Relaxed structures: CuZn with Pb on 1 of 10 Zn sites

The cell and atoms relaxed within their starting symmetry. The learned potential PET-MAD chose the sites of any additives.

The crystal (Cu10PbZn9), relaxed in r2SCAN:
{"group": "P-1", "cell": {"a": 6.61, "b": 6.678, "c": 6.679, "alpha": 90.23, "beta": 113.97, "gamma": 101.56}, "sites": [["Cu", "2i", 0.2349, 0.3405, 0.2199], ["Cu", "2i", 0.2365, 0.7666, 0.9841], ["Cu", "2i", 0.2371, 0.5549, 0.5747], ["Cu", "2i", 0.2409, 0.124, 0.7967], ["Cu", "2i", 0.2461, 0.9537, 0.3984], ["Pb", "1e", 0.5, 0.5, 0], ["Zn", "1a", 0, 0, 0], ["Zn", "2i", 0.0033, 0.2022, 0.4184], ["Zn", "2i", 0.0045, 0.6087, 0.1895], ["Zn", "2i", 0.4962, 0.095, 0.2088], ["Zn", "2i", 0.4976, 0.7063, 0.3987]]}
